Relaxed structures from a DFT study of the aqueous cleavage of the Sn-N bond of Sn(OH)3-NHSn(OH)3 (a cluster model of the oxidised surface of a nitride of Sn) by HF; 3 further explicit waters

They can include metastable forms and fragments. Learned potentials proposed many of the starting structures.

The reactants' complex (1 F, 14 H, 1 N, 9 O and 2 Sn atoms, singlet), relaxed in B3LYP-D4 in a continuum of water:
27
pbc="F F F"
O 3.565 -0.404 0.223
Sn 1.594 -0.731 -0.136
O 1.906 -2.612 -0.831
O 1.05 -1.347 1.754
N -0.591 -0.959 -0.55
Sn -2.074 0.246 0.359
O -2.656 1.222 -1.309
O -3.86 -0.423 0.91
O -1.194 1.8 1.301
F -0.15 1.781 -2.56
O 1.587 0.246 -1.988
O -1.401 -0.793 2.215
O 1.32 1.361 0.715
H 3.702 0.441 0.677
H 2.081 -2.603 -1.785
H 1.69 -1.073 2.43
H -0.714 -0.897 -1.567
H -1.856 1.48 -1.813
H -4.526 -0.187 0.244
H -1.447 2.635 0.873
H 0.382 1.609 0.997
H 2.451 0.641 -2.186
H 0.624 1.115 -2.299
H -1.885 -1.611 2.417
H -0.788 -1.938 -0.309
H -0.404 -1.043 2.137
H 1.595 2.044 0.08

The products' complex (1 F, 14 H, 1 N, 9 O and 2 Sn atoms, singlet), relaxed in B3LYP-D4 in a continuum of water:
27
pbc="F F F"
O -0.297 1.732 -1.034
Sn -0.657 -0.119 -1.763
O -2.413 -0.005 -0.667
O -0.014 -1.789 -0.878
N 1.321 -0.101 -2.78
Sn -0.022 0.028 2.526
O -1.941 0.674 1.717
O -0.611 -1.766 1.868
O -0.699 0.793 4.232
F 1.665 -0.688 3.365
O -1.497 -0.288 -3.571
O 1.014 1.19 1.295
O 2.962 0.084 -0.324
H 0.37 2.215 -1.547
H -2.89 -0.85 -0.668
H -0.315 -1.831 0.059
H 2.042 -0.021 -2.04
H -2.103 1.63 1.783
H 1.485 -0.972 -3.295
H -0.037 0.685 4.935
H -0.038 -2.465 2.224
H -2.466 -0.274 -3.503
H 3.102 -0.837 -0.057
H 0.468 1.484 0.52
H 1.438 0.675 -3.439
H 2.285 0.427 0.31
H -2.152 0.392 0.734

An intermediate (1 F, 14 H, 1 N, 9 O and 2 Sn atoms, singlet), relaxed in B3LYP-D4 in a continuum of water:
27
pbc="F F F"
O -2.155 0.974 -0.238
Sn -0.4 1.653 -0.946
O -0.302 3.06 -2.342
O 0.071 2.687 0.736
N 1.176 0.302 -0.561
Sn 0.743 -1.744 0.216
O 1.846 -1.12 1.826
O 0.317 -3.601 0.907
O -0.435 -1.913 -1.47
F 2.349 -2.416 -0.804
O -0.848 0.297 -2.659
O -1.051 -0.93 1.298
O 0.212 0.858 2.841
H -2.733 0.651 -0.949
H -0.018 3.903 -1.949
H -0.552 3.409 0.917
H -0.725 -0.29 1.999
H 1.947 -1.839 2.469
H -0.335 -3.553 1.623
H -1.185 -2.513 -1.341
H 0.201 1.565 2.152
H -0.265 0.392 -3.432
H -0.729 -0.661 -2.294
H -1.638 -0.362 0.726
H 1.708 0.169 -1.429
H 0.977 0.282 2.6
H 1.824 0.741 0.103
